Relaxed structures from a DFT study of vanadium (V, which isn't a vacancy) on Al's site in Al (Fm-3m)

They can include metastable forms and reference structures, such as a clean host or a free molecule. Learned potentials proposed many of the starting structures, and made any amorphous part.

A periodic cell (Al107V, net moment 2.1 μB), relaxed in r2SCAN:
108
Lattice="0 0 11.9833 11.9833 0 0 0 11.9833 0" pbc="T T T"
Al 0.018 0 0
Al 3.977 0 0
V 7.989 0 0
Al 1.997 1.999 0
Al 6.025 1.964 0
Al 9.952 1.964 0
Al 3.996 3.993 0
Al 7.989 4.012 0
Al 11.981 3.993 0
Al 1.997 5.992 0
Al 5.99 5.992 0
Al 9.987 5.992 0
Al 3.996 7.991 0
Al 7.989 7.971 0
Al 11.981 7.991 0
Al 1.997 9.985 0
Al 6.025 10.02 0
Al 9.952 10.02 0
Al 1.997 0 1.999
Al 6.025 0 1.964
Al 9.952 0 1.964
Al 4.005 1.986 1.986
Al 7.989 1.964 1.964
Al 11.973 1.986 1.986
Al 1.997 3.994 2
Al 6.003 3.984 1.986
Al 9.975 3.984 1.986
Al 0 5.992 2
Al 3.995 5.992 2
Al 7.989 5.992 1.999
Al 1.997 7.989 2
Al 6.003 8 1.986
Al 9.975 8 1.986
Al 4.005 9.998 1.986
Al 7.989 10.02 1.964
Al 11.973 9.998 1.986
Al 3.996 0 3.993
Al 7.989 0 4.012
Al 11.981 0 3.993
Al 1.997 2 3.994
Al 6.003 1.986 3.984
Al 9.975 1.986 3.984
Al 4.002 3.987 3.987
Al 7.989 3.993 3.993
Al 11.976 3.987 3.987
Al 1.997 5.992 3.995
Al 5.988 5.992 3.994
Al 9.989 5.992 3.994
Al 4.002 7.996 3.987
Al 7.989 7.991 3.993
Al 11.976 7.996 3.987
Al 1.997 9.983 3.994
Al 6.003 9.998 3.984
Al 9.975 9.998 3.984
Al 1.997 0 5.992
Al 5.99 0 5.992
Al 9.987 0 5.992
Al 0 2 5.992
Al 3.995 2 5.992
Al 7.989 1.999 5.992
Al 1.997 3.995 5.992
Al 5.988 3.994 5.992
Al 9.989 3.994 5.992
Al 0 5.992 5.992
Al 3.994 5.992 5.992
Al 7.989 5.992 5.992
Al 1.997 7.989 5.992
Al 5.988 7.989 5.992
Al 9.989 7.989 5.992
Al 0 9.983 5.992
Al 3.995 9.983 5.992
Al 7.989 9.985 5.992
Al 3.996 0 7.991
Al 7.989 0 7.971
Al 11.981 0 7.991
Al 1.997 2 7.989
Al 6.003 1.986 8
Al 9.975 1.986 8
Al 4.002 3.987 7.996
Al 7.989 3.993 7.991
Al 11.976 3.987 7.996
Al 1.997 5.992 7.989
Al 5.988 5.992 7.989
Al 9.989 5.992 7.989
Al 4.002 7.996 7.996
Al 7.989 7.991 7.991
Al 11.976 7.996 7.996
Al 1.997 9.983 7.989
Al 6.003 9.998 8
Al 9.975 9.998 8
Al 1.997 0 9.985
Al 6.025 0 10.02
Al 9.952 0 10.02
Al 4.005 1.986 9.998
Al 7.989 1.964 10.02
Al 11.973 1.986 9.998
Al 1.997 3.994 9.983
Al 6.003 3.984 9.998
Al 9.975 3.984 9.998
Al 0 5.992 9.983
Al 3.995 5.992 9.983
Al 7.989 5.992 9.985
Al 1.997 7.989 9.983
Al 6.003 8 9.998
Al 9.975 8 9.998
Al 4.005 9.998 9.998
Al 7.989 10.02 10.02
Al 11.973 9.998 9.998

A periodic cell (Al107V, net moment 1 μB), relaxed in RPBE:
108
Lattice="0 0 12.1963 12.1963 0 0 0 12.1963 0" pbc="T T T"
Al 0.022 0 0
Al 4.044 0 0
V 8.131 0 0
Al 2.033 2.034 0
Al 6.144 1.987 0
Al 10.117 1.987 0
Al 4.069 4.062 0
Al 8.131 4.087 0
Al 12.193 4.062 0
Al 2.033 6.098 0
Al 6.097 6.098 0
Al 10.165 6.098 0
Al 4.069 8.134 0
Al 8.131 8.109 0
Al 12.193 8.134 0
Al 2.033 10.162 0
Al 6.144 10.21 0
Al 10.117 10.21 0
Al 2.033 0 2.034
Al 6.144 0 1.987
Al 10.117 0 1.987
Al 4.081 2.015 2.015
Al 8.131 1.987 1.987
Al 12.18 2.015 2.015
Al 6.116 4.049 2.015
Al 10.146 4.049 2.015
Al 2.033 4.064 2.037
Al -0.001 6.098 2.037
Al 4.066 6.098 2.037
Al 8.131 6.098 2.034
Al 2.033 8.132 2.037
Al 6.116 8.147 2.015
Al 10.146 8.147 2.015
Al 4.081 10.181 2.015
Al 8.131 10.21 1.987
Al 12.18 10.181 2.015
Al 6.116 2.015 4.049
Al 10.146 2.015 4.049
Al 6.116 10.181 4.049
Al 10.146 10.181 4.049
Al 4.069 0 4.062
Al 8.131 0 4.087
Al 12.193 0 4.062
Al 2.033 2.037 4.064
Al 4.077 4.054 4.054
Al 8.131 4.062 4.062
Al 12.185 4.054 4.054
Al 2.033 6.098 4.066
Al 6.093 6.098 4.064
Al 10.168 6.098 4.064
Al 4.077 8.143 4.054
Al 8.131 8.134 4.062
Al 12.185 8.143 4.054
Al 2.033 10.159 4.064
Al 2.033 0 6.098
Al 6.097 0 6.098
Al 10.165 0 6.098
Al -0.001 2.037 6.098
Al 4.066 2.037 6.098
Al 8.131 2.034 6.098
Al 2.033 4.066 6.098
Al 6.093 4.064 6.098
Al 10.168 4.064 6.098
Al 0 6.098 6.098
Al 4.065 6.098 6.098
Al 8.131 6.098 6.098
Al 2.033 8.131 6.098
Al 6.093 8.132 6.098
Al 10.168 8.132 6.098
Al -0.001 10.159 6.098
Al 4.066 10.159 6.098
Al 8.131 10.162 6.098
Al 4.069 0 8.134
Al 8.131 0 8.109
Al 12.193 0 8.134
Al 2.033 2.037 8.132
Al 6.116 2.015 8.147
Al 10.146 2.015 8.147
Al 4.077 4.054 8.143
Al 8.131 4.062 8.134
Al 12.185 4.054 8.143
Al 2.033 6.098 8.131
Al 6.093 6.098 8.132
Al 10.168 6.098 8.132
Al 4.077 8.143 8.143
Al 8.131 8.134 8.134
Al 12.185 8.143 8.143
Al 2.033 10.159 8.132
Al 6.116 10.181 8.147
Al 10.146 10.181 8.147
Al 2.033 0 10.162
Al 6.144 0 10.21
Al 10.117 0 10.21
Al 4.081 2.015 10.181
Al 8.131 1.987 10.21
Al 12.18 2.015 10.181
Al 6.116 4.049 10.181
Al 10.146 4.049 10.181
Al 2.033 4.064 10.159
Al -0.001 6.098 10.159
Al 4.066 6.098 10.159
Al 8.131 6.098 10.162
Al 2.033 8.132 10.159
Al 6.116 8.147 10.181
Al 10.146 8.147 10.181
Al 4.081 10.181 10.181
Al 8.131 10.21 10.21
Al 12.18 10.181 10.181
